Relaxed crystal structures

CuPd3O3 (Pm-3m), relaxed in r2SCAN:
{"group": "Pm-3m", "cell": {"a": 4.325}, "sites": [["Cu", "1a", 0, 0, 0], ["Pd", "3c", 0, 0.5, 0.5], ["O", "3d", 0.5, 0, 0]]}

AgPd3O3 (Pmm2), relaxed in r2SCAN:
{"group": "Pmm2", "cell": {"a": 2.974, "b": 2.985, "c": 10.475}, "sites": [["Ag", "1a", 0, 0, 0], ["O", "1b", 0, 0.5, 0.1636], ["Pd", "1d", 0.5, 0.5, 0.2883], ["O", "1b", 0, 0.5, 0.4218], ["Pd", "1a", 0, 0, 0.5517], ["O", "1b", 0, 0.5, 0.6825], ["Pd", "1d", 0.5, 0.5, 0.8158]]}

Tc2Pd4N (R-3m), relaxed in r2SCAN:
{"group": "R-3m", "cell": {"a": 2.751, "c": 42.514}, "sites": [["N", "3a", 0, 0, 0], ["Tc", "6c", 0, 0, 0.2999], ["Pd", "6c", 0, 0, 0.4192], ["Pd", "6c", 0, 0, 0.1397]]}

Tc2Pd4N (P3m1), relaxed in r2SCAN:
{"group": "P3m1", "cell": {"a": 2.773, "c": 13.99}, "sites": [["N", "1a", 0, 0, 0], ["Tc", "1b", "1/3", "2/3", 0.0993], ["Pd", "1a", 0, 0, 0.2563], ["Pd", "1c", "2/3", "1/3", 0.4186], ["Pd", "1b", "1/3", "2/3", 0.581], ["Pd", "1a", 0, 0, 0.7442], ["Tc", "1b", "1/3", "2/3", 0.9016]]}

Rh2Pd4H (P-3m1), relaxed in r2SCAN:
{"group": "P-3m1", "cell": {"a": 2.771, "c": 13.562}, "sites": [["H", "1a", 0, 0, 0], ["Rh", "2d", "1/3", "2/3", 0.0848], ["Pd", "2c", 0, 0, 0.2492], ["Pd", "2d", "1/3", "2/3", 0.5836]]}

TiPd3Zn2H (P4/mmm), relaxed in r2SCAN:
{"group": "P4/mmm", "cell": {"a": 2.869, "c": 10.718}, "sites": [["Ti", "1a", 0, 0, 0], ["H", "1c", 0.5, 0.5, 0], ["Pd", "2h", 0.5, 0.5, 0.1855], ["Zn", "2g", 0, 0, 0.3424], ["Pd", "1d", 0.5, 0.5, 0.5]]}

TiPd3Zn2H (Cmmm), relaxed in r2SCAN:
{"group": "Cmmm", "cell": {"a": 11.695, "b": 4.02, "c": 3.842}, "sites": [["Ti", "2a", 0, 0, 0], ["Zn", "4g", 0.3308, 0, 0], ["Pd", "2c", 0.5, 0, 0.5], ["Pd", "4h", 0.1695, 0, 0.5], ["H", "2d", 0, 0, 0.5]]}

TiPd3Cd2H (P4/mmm), relaxed in r2SCAN:
{"group": "P4/mmm", "cell": {"a": 2.977, "c": 11.393}, "sites": [["Ti", "1a", 0, 0, 0], ["H", "1c", 0.5, 0.5, 0], ["Pd", "2h", 0.5, 0.5, 0.1644], ["Cd", "2g", 0, 0, 0.3337], ["Pd", "1d", 0.5, 0.5, 0.5]]}

TiPd3Cd2H (P4/mmm), relaxed in PBEsol:
{"group": "P4/mmm", "cell": {"a": 2.911, "c": 11.547}, "sites": [["Ti", "1a", 0, 0, 0], ["H", "1c", 0.5, 0.5, 0], ["Pd", "2h", 0.5, 0.5, 0.164], ["Cd", "2g", 0, 0, 0.3339], ["Pd", "1d", 0.5, 0.5, 0.5]]}

MoPd3Cu2H (P4/mmm), relaxed in r2SCAN:
{"group": "P4/mmm", "cell": {"a": 2.832, "c": 10.605}, "sites": [["Mo", "1a", 0, 0, 0], ["H", "1c", 0.5, 0.5, 0], ["Pd", "2h", 0.5, 0.5, 0.1871], ["Cu", "2g", 0, 0, 0.3454], ["Pd", "1d", 0.5, 0.5, 0.5]]}

MoPd3Cu2H (Pmm2), relaxed in r2SCAN:
{"group": "Pmm2", "cell": {"a": 2.823, "b": 2.831, "c": 10.832}, "sites": [["Mo", "1a", 0, 0, 0], ["H", "1b", 0, 0.5, 0.1144], ["Pd", "1d", 0.5, 0.5, 0.2106], ["Cu", "1a", 0, 0, 0.3681], ["Pd", "1d", 0.5, 0.5, 0.5192], ["Cu", "1a", 0, 0, 0.6708], ["Pd", "1d", 0.5, 0.5, 0.8295]]}

ZrPd3Zn2H (P4/mmm), relaxed in r2SCAN:
{"group": "P4/mmm", "cell": {"a": 3.086, "c": 9.874}, "sites": [["Zr", "1a", 0, 0, 0], ["H", "1c", 0.5, 0.5, 0], ["Pd", "2h", 0.5, 0.5, 0.203], ["Zn", "2g", 0, 0, 0.3494], ["Pd", "1d", 0.5, 0.5, 0.5]]}
